Relaxed structures from a DFT study of Fe(acac)3 adsorbed on α-cristobalite SiO2(101) with 4.9 single silanols per nm²

They can include metastable forms and reference structures, such as a clean host or a free molecule. Learned potentials proposed many of the starting structures, and made any amorphous part.

A slab (C15FeH37O70Si32, net moment 5 μB), relaxed in r2SCAN+rVV10 with the first 40 atoms held:
155
Lattice="12.8567 0 0 -2.0524 12.6918 0 0 0 32" pbc="T T F"
H 7.08 2.814 5
H 3.353 5.987 5
H -0.375 9.16 5
H 8.755 12.333 5
H 1.73 0.184 5.474
H 10.859 3.357 5.474
H 7.132 6.53 5.474
H 3.405 9.703 5.474
O 5.86 1.102 6.332
O 2.133 4.275 6.332
O 11.262 7.448 6.332
O 7.535 10.621 6.332
Si 6.589 2.542 6.355
Si 2.862 5.715 6.355
Si -0.866 8.888 6.355
Si 8.264 12.061 6.355
Si 2.254 0.294 6.843
O 9.267 0.518 6.773
Si 11.383 3.467 6.843
O 5.539 3.691 6.773
Si 7.656 6.64 6.843
O 1.812 6.864 6.773
Si 3.929 9.813 6.843
O 10.941 10.037 6.773
O 0 2.816 6.898
O 9.129 5.989 6.898
O 5.402 9.162 6.898
O 1.675 12.335 6.898
Si 5.232 0.017 7.345
O 2.383 1.84 7.29
Si 1.505 3.19 7.345
O 11.512 5.013 7.29
Si 10.634 6.363 7.345
O 7.785 8.186 7.29
Si 6.907 9.536 7.345
O 4.058 11.358 7.29
O 7.806 2.577 7.414
O 4.078 5.75 7.414
O 0.351 8.923 7.414
O 9.48 12.096 7.414
Si 1.649 8.066 7.845
Si 9.104 1.718 7.857
O 10.408 2.671 7.866
Si 5.375 4.895 7.854
O 6.684 5.842 7.865
O 2.954 9.018 7.865
Si 10.781 11.238 7.851
O -0.775 12.195 7.863
O 5.271 0.663 8.822
O 1.515 3.814 8.834
O 10.668 6.971 8.838
O 6.963 10.172 8.822
O 1.424 7.495 9.336
O 10.608 10.654 9.347
O 8.9 1.161 9.363
O 5.14 4.366 9.363
O 5.562 8.456 10.223
O 1.772 11.663 10.205
Si 4.608 0.387 10.259
O 0.068 2.174 10.294
Si 0.869 3.581 10.292
O 9.239 5.319 10.31
Si 10.035 6.732 10.3
Si 6.316 9.889 10.266
O 3.587 1.583 10.614
O -0.127 4.799 10.646
O 9.024 7.946 10.626
O 5.262 11.073 10.582
Si 1.973 7.695 10.842
Si 9.374 1.326 10.905
Si 5.652 4.521 10.89
Si 11.094 10.867 10.877
O 7.124 3.886 11.023
O 3.442 7.051 10.983
O 10.85 0.711 11.115
O -0.286 10.26 11.122
O 2.108 9.256 11.237
O -1.659 12.435 11.247
O 9.467 2.877 11.349
Si 1.263 10.627 11.35
O 5.766 0.374 11.389
Si 12.39 1.102 11.392
O 2.05 3.579 11.399
Si 8.648 4.268 11.398
O 5.77 6.062 11.384
O 11.203 6.753 11.42
Si 4.96 7.468 11.361
O 7.475 9.932 11.39
Si 5.024 12.182 11.736
O 8.344 0.492 11.842
Si 3.36 2.706 11.758
O 4.631 3.704 11.848
Si -0.308 5.933 11.794
O 0.959 6.935 11.841
Si 8.798 9.065 11.774
O 10.056 10.088 11.834
O 5.084 8.298 12.745
O 1.499 11.318 12.812
O 12.524 1.718 12.89
O 8.833 4.86 12.898
H 8.539 5.758 13.097
H 2.414 11.289 13.128
O 4.688 11.412 13.133
H 0.559 1.919 13.199
O 3.043 1.987 13.185
O 8.596 8.288 13.171
H 4.94 10.476 13.175
H 3.3 1.062 13.269
O -0.409 5.285 13.276
H 11.715 4.682 13.43
H 7.794 11.463 13.357
H 3.945 5.513 13.505
H 5.155 7.846 13.62
H 2.888 6.872 13.873
H 8.04 8.71 13.868
C 3.349 5.976 14.296
H 10.316 6.891 14.402
C 8.077 11.497 14.412
H 9.062 11.031 14.495
H 2.562 5.286 14.591
H 8.137 12.541 14.712
O 7.057 9.455 15.044
O 5.194 7.173 15.174
C 7.086 10.728 15.225
H 9.875 5.479 15.355
C 4.237 6.357 15.438
C 10.233 6.506 15.422
H 11.221 6.541 15.878
O 8.008 7.059 15.972
C 6.229 11.397 16.099
H 6.29 12.475 16.133
C 9.236 7.347 16.153
Fe 6.422 8.136 16.492
C 3.995 5.821 16.703
H 3.171 5.129 16.801
C 5.197 10.77 16.809
O 5.029 9.511 16.863
C 9.686 8.394 16.971
H 10.752 8.559 17.035
H 3.191 11.334 17.204
H 4.354 12.664 17.425
C 4.191 11.596 17.552
C 4.758 6.1 17.841
O 7.582 9.052 17.825
C 8.85 9.169 17.776
O 5.745 6.898 17.866
H 9.021 11.187 18.399
H 10.519 10.253 18.63
H 4.238 11.341 18.613
C 9.433 10.215 18.68
H 3.584 4.757 19.066
C 4.432 5.433 19.144
H 5.309 4.884 19.489
H 9.117 10.02 19.706
H 4.223 6.2 19.892

A slab (C15FeH37O70Si32, net moment 5 μB), relaxed in r2SCAN+rVV10 with the first 40 atoms held:
155
Lattice="12.8567 0 0 -2.0524 12.6918 0 0 0 32" pbc="T T F"
H 7.08 2.814 5
H 3.353 5.987 5
H -0.375 9.16 5
H 8.755 12.333 5
H 1.73 0.184 5.474
H 10.859 3.357 5.474
H 7.132 6.53 5.474
H 3.405 9.703 5.474
O 5.86 1.102 6.332
O 2.133 4.275 6.332
O 11.262 7.448 6.332
O 7.535 10.621 6.332
Si 6.589 2.542 6.355
Si 2.862 5.715 6.355
Si -0.866 8.888 6.355
Si 8.264 12.061 6.355
Si 2.254 0.294 6.843
O 9.267 0.518 6.773
Si 11.383 3.467 6.843
O 5.539 3.691 6.773
Si 7.656 6.64 6.843
O 1.812 6.864 6.773
Si 3.929 9.813 6.843
O 10.941 10.037 6.773
O 0 2.816 6.898
O 9.129 5.989 6.898
O 5.402 9.162 6.898
O 1.675 12.335 6.898
Si 5.232 0.017 7.345
O 2.383 1.84 7.29
Si 1.505 3.19 7.345
O 11.512 5.013 7.29
Si 10.634 6.363 7.345
O 7.785 8.186 7.29
Si 6.907 9.536 7.345
O 4.058 11.358 7.29
O 7.806 2.577 7.414
O 4.078 5.75 7.414
O 0.351 8.923 7.414
O 9.48 12.096 7.414
Si 9.105 1.72 7.848
Si 5.377 4.89 7.849
Si 1.652 8.067 7.845
O 10.408 2.674 7.864
O 6.679 5.846 7.864
O 2.953 9.022 7.864
Si 10.78 11.236 7.854
O -0.775 12.193 7.864
O 5.269 0.66 8.822
O 1.511 3.82 8.833
O 10.666 7.006 8.822
O 6.91 10.16 8.837
O 8.908 1.148 9.343
O 5.173 4.294 9.336
O 1.463 7.488 9.339
O 10.595 10.653 9.35
O 9.191 5.352 10.227
O 1.754 11.678 10.21
Si 4.597 0.4 10.259
O 0.098 2.162 10.295
Si 0.873 3.585 10.295
Si 10.005 6.754 10.267
O 5.479 8.512 10.293
Si 6.272 9.923 10.302
O 3.578 1.604 10.599
O 8.991 7.957 10.619
O -0.14 4.788 10.652
O 5.277 11.14 10.668
Si 9.4 1.362 10.869
Si 5.679 4.498 10.86
Si 1.96 7.698 10.862
Si 11.08 10.851 10.883
O 10.86 0.715 11.095
O 7.152 3.873 11.068
O 3.417 7.056 11.11
O -0.297 10.247 11.116
O 5.806 6.063 11.226
O 2.096 9.265 11.244
O 9.54 2.923 11.254
Si 8.689 4.288 11.345
Si 1.248 10.636 11.347
O -1.672 12.415 11.266
O 5.736 0.395 11.402
Si 12.399 1.099 11.389
O 2.055 3.597 11.4
O 11.157 6.743 11.396
Si 4.964 7.436 11.397
O 7.457 9.931 11.408
O 8.341 0.614 11.831
Si 3.371 2.726 11.751
O 4.645 3.721 11.834
Si -0.352 5.934 11.786
O 0.902 6.949 11.822
Si 8.771 9.064 11.782
O 10.052 10.056 11.844
Si 5.033 12.283 11.797
O 8.975 4.896 12.828
O 1.452 11.327 12.815
O 12.522 1.716 12.886
O 5.293 7.984 12.867
H 8.797 5.831 12.988
H 8.02 11.594 13.093
H 3.313 1.069 13.244
H 0.54 2.001 13.176
O 3.072 2 13.178
O 8.576 8.304 13.204
H 2.348 11.309 13.182
O -0.483 5.312 13.274
O 4.715 11.663 13.252
H 11.562 4.828 13.456
H 4.713 8.385 13.551
H 2.397 7.816 13.716
H 7.739 8.392 13.681
H 6.538 5.992 13.821
H 5.417 11.265 13.805
H 9.832 0.313 14.103
H 1.014 8.862 14.141
C 8.277 12.03 14.056
H 9.35 12.199 14.118
C 1.911 8.37 14.514
C 6.621 5.676 14.864
O 4.111 9.126 14.948
H 6.189 4.684 14.973
O 6.625 10.632 15.006
H 7.683 5.639 15.114
C 2.863 9.33 15.152
C 7.77 11.186 15.175
H 1.597 7.64 15.267
C 5.948 6.704 15.715
O 6.438 7.88 15.658
C 2.373 10.371 15.944
H 1.303 10.523 15.966
C 8.53 11.08 16.343
H 9.501 11.553 16.345
Fe 5.562 9.546 16.35
H 4.528 5.31 16.473
C 4.861 6.337 16.52
C 3.188 11.258 16.658
O 4.447 11.129 16.781
H 5.079 0.662 16.904
H 1.505 12.492 17.223
C 2.586 12.452 17.334
C 4.245 7.182 17.447
C 8.095 10.474 17.523
O 4.549 8.407 17.621
O 6.959 9.92 17.671
H 2.923 5.612 18.137
H 2.269 7.268 18.217
C 3.163 6.653 18.341
H 2.853 12.441 18.392
H 9.922 10.977 18.565
C 8.978 10.466 18.735
H 9.17 9.431 19.023
H 3.477 6.759 19.382
H 8.449 10.935 19.566

A slab (C15FeH37O70Si32, net moment 5 μB), relaxed in r2SCAN+rVV10 with the first 40 atoms held:
155
Lattice="12.8567 0 0 -2.0524 12.6918 0 0 0 32" pbc="T T F"
H 7.08 2.814 5
H 3.353 5.987 5
H -0.375 9.16 5
H 8.755 12.333 5
H 1.73 0.184 5.474
H 10.859 3.357 5.474
H 7.132 6.53 5.474
H 3.405 9.703 5.474
O 5.86 1.102 6.332
O 2.133 4.275 6.332
O 11.262 7.448 6.332
O 7.535 10.621 6.332
Si 6.589 2.542 6.355
Si 2.862 5.715 6.355
Si -0.866 8.888 6.355
Si 8.264 12.061 6.355
Si 2.254 0.294 6.843
O 9.267 0.518 6.773
Si 11.383 3.467 6.843
O 5.539 3.691 6.773
Si 7.656 6.64 6.843
O 1.812 6.864 6.773
Si 3.929 9.813 6.843
O 10.941 10.037 6.773
O 0 2.816 6.898
O 9.129 5.989 6.898
O 5.402 9.162 6.898
O 1.675 12.335 6.898
Si 5.232 0.017 7.345
O 2.383 1.84 7.29
Si 1.505 3.19 7.345
O 11.512 5.013 7.29
Si 10.634 6.363 7.345
O 7.785 8.186 7.29
Si 6.907 9.536 7.345
O 4.058 11.358 7.29
O 7.806 2.577 7.414
O 4.078 5.75 7.414
O 0.351 8.923 7.414
O 9.48 12.096 7.414
Si 9.105 1.721 7.848
Si 5.376 4.89 7.849
Si 1.652 8.067 7.845
O 10.408 2.674 7.864
O 6.679 5.846 7.864
O 2.953 9.022 7.864
Si 10.78 11.236 7.853
O -0.775 12.193 7.864
O 5.27 0.66 8.822
O 1.512 3.82 8.832
O 10.666 7.006 8.822
O 6.909 10.159 8.838
O 8.909 1.148 9.343
O 5.172 4.294 9.336
O 1.465 7.489 9.339
O 10.594 10.653 9.35
O 9.19 5.353 10.227
O 1.756 11.677 10.209
Si 4.598 0.4 10.259
O 0.099 2.162 10.294
Si 0.874 3.585 10.295
Si 10.005 6.754 10.267
O 5.48 8.512 10.298
Si 6.273 9.923 10.303
O 3.577 1.603 10.599
O 8.992 7.958 10.62
O -0.14 4.788 10.652
O 5.279 11.141 10.669
Si 9.401 1.362 10.869
Si 5.68 4.497 10.859
Si 1.961 7.698 10.862
Si 11.081 10.851 10.882
O 10.861 0.715 11.095
O 7.152 3.87 11.065
O 3.418 7.056 11.112
O -0.296 10.246 11.113
O 5.806 6.062 11.226
O 2.096 9.265 11.246
O 9.541 2.924 11.254
Si 8.688 4.288 11.344
Si 1.248 10.636 11.346
O -1.671 12.415 11.266
O 5.737 0.396 11.402
Si 12.4 1.099 11.388
O 2.056 3.596 11.4
O 11.157 6.742 11.396
Si 4.965 7.434 11.4
O 7.458 9.933 11.408
O 8.342 0.615 11.832
Si 3.371 2.725 11.751
O 4.646 3.719 11.834
Si -0.352 5.933 11.786
O 0.902 6.949 11.821
Si 8.772 9.064 11.783
O 10.053 10.056 11.845
Si 5.034 12.284 11.797
O 8.971 4.896 12.828
O 1.449 11.328 12.814
O 12.524 1.716 12.885
O 5.295 7.977 12.872
H 8.793 5.831 12.987
H 8.024 11.597 13.095
H 3.311 1.067 13.242
H 0.542 2.001 13.175
O 3.072 1.999 13.178
O 8.577 8.305 13.204
H 2.343 11.307 13.185
O -0.482 5.312 13.275
O 4.716 11.665 13.253
H 11.564 4.826 13.456
H 4.718 8.384 13.553
H 2.405 7.812 13.716
H 7.742 8.397 13.684
H 6.541 5.992 13.836
H 5.419 11.269 13.806
H 9.842 0.321 14.1
H 1.018 8.853 14.138
C 8.282 12.036 14.057
H 9.355 12.2 14.119
C 1.918 8.367 14.512
C 6.638 5.688 14.881
O 4.115 9.129 14.948
H 6.219 4.692 15.004
O 6.627 10.64 15.008
H 7.702 5.668 15.121
C 2.866 9.332 15.148
C 7.77 11.198 15.179
H 1.607 7.637 15.268
C 5.96 6.716 15.728
O 6.444 7.894 15.667
C 2.372 10.377 15.932
H 1.301 10.527 15.949
Fe 5.561 9.558 16.352
C 8.523 11.102 16.352
H 9.493 11.579 16.356
H 4.546 5.318 16.491
C 4.873 6.347 16.533
C 3.184 11.269 16.642
O 4.442 11.142 16.771
H 5.062 0.676 16.858
H 1.496 12.501 17.2
C 2.578 12.469 17.305
C 4.251 7.193 17.455
C 8.084 10.503 17.534
O 4.549 8.421 17.624
O 6.95 9.944 17.678
H 2.935 5.621 18.149
H 2.273 7.274 18.221
C 3.169 6.663 18.349
H 2.851 12.475 18.362
H 9.903 11.021 18.583
C 8.959 10.508 18.751
H 9.153 9.476 19.05
H 3.481 6.775 19.39
H 8.423 10.982 19.574

The free adsorbate (C15FeH21O6, net moment 5 μB), relaxed in r2SCAN+rVV10:
43
C15FeH21O6
Fe -0.137 -0.33 -0.022
C -3.018 -2.485 -2.367
C -2.244 -2.081 -1.146
O -1.295 -1.262 -1.345
C -2.586 -2.612 0.103
C -1.887 -2.329 1.282
C -2.302 -2.978 2.572
O -0.889 -1.548 1.359
H -2.331 -2.922 -3.094
H -3.443 -1.592 -2.829
H -3.813 -3.193 -2.144
H -3.416 -3.302 0.155
H -2.559 -2.198 3.291
H -1.452 -3.523 2.985
H -3.145 -3.653 2.448
C 1.265 3.012 -2.312
C 0.385 2.246 -1.366
O 0.496 0.983 -1.415
C -0.493 2.935 -0.52
C -1.42 2.3 0.316
C -2.397 3.121 1.107
O -1.518 1.043 0.458
H 1.059 2.684 -3.333
H 1.124 4.088 -2.239
H 2.308 2.763 -2.104
H -0.508 4.015 -0.57
H -3.411 2.79 0.877
H -2.306 4.187 0.91
H -2.234 2.932 2.17
C 3.604 -2.024 -1.176
C 2.652 -1.174 -0.385
O 1.424 -1.471 -0.505
C 3.145 -0.147 0.429
C 2.336 0.626 1.273
C 2.966 1.631 2.194
O 1.072 0.537 1.34
H 4.645 -1.761 -1.001
H 3.373 -1.915 -2.237
H 3.443 -3.073 -0.922
H 4.213 0.009 0.463
H 4.05 1.658 2.109
H 2.557 2.619 1.97
H 2.685 1.397 3.222
